Relaxed surfaces of SiTeCrO8 (P21/c)

Miller indices refer to the conventional cell with roughly a = 7.1 Å, b = 4.9 Å, c = 21.0 Å, beta = 111.4°. A slab's termination, or an adsorbate's site, needn't be the most stable one. Unless it was free, the lattice is the bulk crystal's, which may come from another functional.

A (001) slab (4 Cr, 32 O, 4 Si and 4 Te atoms), relaxed in r2SCAN+rVV10 with the first 28 atoms held:
44
Lattice="4.9024 0 0 0 7.1476 0 0 0 32.7128" pbc="T T F"
O 4.468 2.255 11.488
O 3.351 6.378 11.704
Si 0.722 1.253 11.977
Si 3.173 3.073 11.983
O 0.9 5.095 12.256
O 2.016 2.071 12.472
O 3.543 4.056 13.241
O 0.218 0.372 13.257
Te 4.308 5.793 13.274
O 2.877 6.501 14.3
O 0.36 5.331 14.861
Cr 1.677 6.303 15.544
O 1.172 0.577 15.942
O 2.707 3.076 15.893
O 3.73 0.928 16.771
O 2.196 5.577 16.82
Cr 3.226 2.35 17.169
O 4.543 3.321 17.852
O 2.025 2.151 18.413
Te 0.594 2.859 19.439
O 4.684 1.133 19.455
O 1.36 4.597 19.472
O 2.886 6.581 20.241
O 4.003 3.557 20.457
Si 4.18 0.252 20.736
Si 1.729 5.579 20.73
O 1.552 2.274 21.009
O 0.435 6.397 21.225
O 4.876 6.511 7.436
O 3.826 4.199 7.564
Cr 4.235 5.458 8.384
O 2.823 6.21 9.138
O 0.451 4.952 9.631
O 1.072 0.265 10.719
O 2.682 3.954 10.693
Te 1.862 5.679 10.686
O 3.83 1.24 21.994
Te 3.04 2.973 22.027
O 2.221 4.698 22.02
O 4.451 3.7 23.082
O 2.079 2.443 23.575
Cr 0.667 3.194 24.328
O 1.076 4.453 25.148
O 0.026 2.141 25.277

A (001) slab (8 Cr, 64 O, 8 Si and 8 Te atoms), relaxed in r2SCAN+rVV10 with the first 50 atoms held:
88
Lattice="4.9024 0 0 0 7.1476 0 0 0 50.218" pbc="T T F"
Cr 1.677 6.303 15.544
O 1.172 0.577 15.942
O 2.707 3.076 15.893
O 3.73 0.928 16.771
O 2.196 5.577 16.82
Cr 3.226 2.35 17.169
O 4.543 3.321 17.852
O 2.025 2.151 18.413
Te 0.594 2.859 19.439
O 4.684 1.133 19.455
O 1.36 4.597 19.472
O 2.886 6.581 20.241
O 4.003 3.557 20.457
Si 4.18 0.252 20.736
Si 1.729 5.579 20.73
O 1.552 2.274 21.009
O 0.435 6.397 21.225
O 3.811 1.234 21.994
Te 3.045 2.971 22.026
O 2.233 4.698 22.01
O 4.477 3.68 23.052
O 2.091 2.51 23.613
Cr 0.774 3.481 24.296
O 4.647 0.254 24.645
O 1.279 4.903 24.694
O 3.623 5.254 25.524
O 0.255 2.755 25.573
Cr 4.128 6.676 25.922
O 2.811 0.499 26.605
O 0.426 6.477 27.166
Te 1.857 0.038 28.192
O 1.091 1.775 28.224
O 2.669 5.459 28.208
O 4.468 3.76 28.993
O 3.351 0.735 29.209
Si 0.722 2.757 29.482
Si 3.173 4.578 29.488
O 0.9 6.6 29.761
O 2.016 3.576 29.977
O 3.543 5.56 30.746
Te 4.308 0.15 30.779
O 0.218 1.876 30.763
O 2.877 0.858 31.805
O 0.36 6.836 32.366
Cr 1.677 0.66 33.049
O 1.172 2.081 33.447
O 2.707 4.58 33.398
O 3.73 2.432 34.276
O 2.196 7.081 34.325
Cr 3.226 3.854 34.674
O 4.873 6.585 7.421
O 3.809 4.278 7.529
Cr 4.24 5.522 8.362
O 2.845 6.272 9.147
O 0.472 4.985 9.581
O 1.047 0.287 10.703
O 2.694 3.997 10.667
Te 1.858 5.713 10.669
O 4.436 2.261 11.48
O 3.315 6.419 11.731
Si 0.7 1.27 11.965
Si 3.155 3.103 11.959
O 0.866 5.097 12.209
O 1.985 2.112 12.439
O 3.521 4.076 13.225
O 0.228 0.379 13.252
Te 4.305 5.805 13.267
O 2.892 6.513 14.319
O 0.373 5.328 14.839
O 4.53 4.829 35.379
O 2.01 3.644 35.899
O 4.674 2.63 36.966
Te 0.598 4.352 36.951
O 1.381 6.081 36.993
O 2.917 0.897 37.779
O 4.036 5.06 38.009
Si 4.202 1.739 38.253
Si 1.747 7.054 38.259
O 1.588 3.738 38.487
O 0.466 0.749 38.738
O 3.855 2.723 39.515
Te 3.044 4.444 39.549
O 2.208 6.16 39.551
O 4.43 5.172 40.637
O 2.057 3.885 41.071
Cr 0.663 4.635 41.855
O 1.094 5.878 42.689
O 0.029 3.572 42.797
